Relaxed crystal structures

BeAl2CSe2 (I-4m2), relaxed in r2SCAN:
{"group": "I-4m2", "cell": {"a": 3.553, "c": 15.813}, "sites": [["C", "2a", 0, 0, 0], ["Al", "4f", 0, 0.5, 0.059], ["Se", "4e", 0, 0, 0.3323], ["Be", "2d", 0, 0.5, 0.75]]}

Be2Al2CSe3 (P-4m2), relaxed in r2SCAN:
{"group": "P-4m2", "cell": {"a": 3.575, "c": 10.492}, "sites": [["C", "1a", 0, 0, 0], ["Al", "2g", 0, 0.5, 0.0883], ["Se", "2f", 0.5, 0.5, 0.2515], ["Be", "2g", 0, 0.5, 0.6254], ["Se", "1d", 0, 0, 0.5]]}

Be2Al2CSeS2 (P-4m2), relaxed in r2SCAN:
{"group": "P-4m2", "cell": {"a": 3.492, "c": 10.129}, "sites": [["C", "1a", 0, 0, 0], ["Al", "2g", 0, 0.5, 0.0936], ["S", "2f", 0.5, 0.5, 0.251], ["Be", "2g", 0, 0.5, 0.6324], ["Se", "1d", 0, 0, 0.5]]}

Be2Al2CSe2S (Pmm2), relaxed in r2SCAN:
{"group": "Pmm2", "cell": {"a": 3.538, "b": 3.531, "c": 10.305}, "sites": [["C", "1a", 0, 0, 0], ["Al", "1b", 0, 0.5, 0.0906], ["S", "1d", 0.5, 0.5, 0.2438], ["Be", "1c", 0.5, 0, 0.3574], ["Se", "1a", 0, 0, 0.4864], ["Be", "1b", 0, 0.5, 0.6151], ["Se", "1d", 0.5, 0.5, 0.7413], ["Al", "1c", 0.5, 0, 0.9088]]}

Be4Al4C2Se3S3 (Pmm2), relaxed in r2SCAN:
{"group": "Pmm2", "cell": {"a": 3.515, "b": 3.512, "c": 20.429}, "sites": [["C", "1a", 0, 0, 0], ["Al", "1b", 0, 0.5, 0.0461], ["S", "1d", 0.5, 0.5, 0.1238], ["Be", "1c", 0.5, 0, 0.1813], ["Se", "1a", 0, 0, 0.2467], ["Be", "1b", 0, 0.5, 0.3116], ["Se", "1d", 0.5, 0.5, 0.3765], ["Be", "1c", 0.5, 0, 0.4417], ["Se", "1a", 0, 0, 0.5057], ["Al", "1b", 0, 0.5, 0.5904], ["C", "1d", 0.5, 0.5, 0.6368], ["Al", "1c", 0.5, 0, 0.6828], ["S", "1a", 0, 0, 0.7604], ["Be", "1b", 0, 0.5, 0.8184], ["S", "1d", 0.5, 0.5, 0.8763], ["Al", "1c", 0.5, 0, 0.954]]}

Be6Al6C3Se5S4 (P-4m2), relaxed in r2SCAN:
{"group": "P-4m2", "cell": {"a": 3.521, "c": 30.729}, "sites": [["C", "1a", 0, 0, 0], ["Al", "2g", 0, 0.5, 0.0305], ["S", "2f", 0.5, 0.5, 0.0821], ["Be", "2g", 0, 0.5, 0.8794], ["S", "2e", 0, 0, 0.159], ["Al", "2g", 0, 0.5, 0.2105], ["C", "2f", 0.5, 0.5, 0.241], ["Al", "2g", 0, 0.5, 0.7282], ["Se", "2e", 0, 0, 0.328], ["Be", "2g", 0, 0.5, 0.3705], ["Se", "2f", 0.5, 0.5, 0.4138], ["Be", "2g", 0, 0.5, 0.5431], ["Se", "1d", 0, 0, 0.5]]}

Be6Al6C3Se5S4 (P1), relaxed in r2SCAN:
{"group": "P1", "cell": {"a": 5.053, "b": 5.06, "c": 15.021, "alpha": 89.69, "beta": 89.91, "gamma": 90.01}, "sites": [["C", "1a", 0, 0, 0], ["S", "1a", 0.4999, 0.5029, 0.0005], ["Al", "1a", 0.1768, 0.2506, 0.0797], ["Al", "1a", 0.8205, 0.7481, 0.0797], ["C", "1a", 0.9934, 0.4939, 0.1598], ["S", "1a", 0.5106, 0.0113, 0.1614], ["Al", "1a", 0.2313, 0.7035, 0.23], ["Be", "1a", 0.7861, 0.3024, 0.2284], ["S", "1a", 0.5195, 0.4924, 0.3264], ["Se", "1a", 0.9997, 0.0125, 0.3252], ["Be", "1a", 0.2725, 0.2527, 0.4082], ["Be", "1a", 0.747, 0.7478, 0.4077], ["Se", "1a", 0.009, 0.5006, 0.4934], ["Se", "1a", 0.5089, -0.0032, 0.4978], ["Be", "1a", 0.2505, 0.745, 0.5834], ["Be", "1a", 0.7672, 0.2492, 0.5827], ["Se", "1a", 0.4981, 0.4844, 0.6682], ["Se", "1a", 0.0187, 0.0064, 0.6713], ["Al", "1a", 0.7123, 0.7797, 0.77], ["Be", "1a", 0.3025, 0.2139, 0.7722], ["C", "1a", 0.4971, 0.0112, 0.8409], ["S", "1a", 0.0142, 0.4934, 0.8388], ["Al", "1a", 0.253, 0.8248, 0.9205], ["Al", "1a", 0.7488, 0.1837, 0.9211]]}

Be6Al6C3Se5S4 (P2), relaxed in r2SCAN:
{"group": "P2", "cell": {"a": 5.056, "b": 5.065, "c": 29.923, "beta": 89.89}, "sites": [["Al", "1a", 0, 0.823, 0], ["Al", "1c", 0.5, 0.1744, 0], ["C", "2e", 0.7496, -0.0013, 0.0401], ["S", "2e", 0.2493, 0.4985, 0.04], ["Al", "2e", 0.9243, 0.2493, 0.0802], ["Al", "2e", 0.5733, 0.7479, 0.0801], ["C", "2e", 0.7474, 0.4987, 0.1204], ["S", "2e", 0.2489, -0.0029, 0.1199], ["Al", "2e", 0.4954, 0.318, 0.16], ["Al", "2e", -0.0003, 0.6753, 0.1602], ["C", "2e", 0.243, 0.4915, 0.2003], ["S", "2e", 0.7603, 0.0089, 0.201], ["Al", "2e", 0.4538, 0.7297, 0.2354], ["Be", "2e", 0.0521, 0.2845, 0.2347], ["S", "2e", 0.2437, 0.0185, 0.2838], ["Se", "2e", 0.7634, 0.4984, 0.2832], ["Be", "2e", 0.0057, 0.7705, 0.3247], ["Be", "2e", 0.4989, 0.2476, 0.3247], ["Se", "2e", 0.2524, 0.5093, 0.3682], ["Se", "2e", 0.7506, 0.0075, 0.3693], ["Be", "2e", 0.5014, 0.7555, 0.4126], ["Be", "2e", 0.0007, 0.2611, 0.4123], ["Se", "2e", 0.7507, 0.5081, 0.4565], ["Se", "2e", 0.2504, 0.0085, 0.456], ["Be", "1b", 0, 0.7597, 0.5], ["Be", "1d", 0.5, 0.257, 0.5]]}
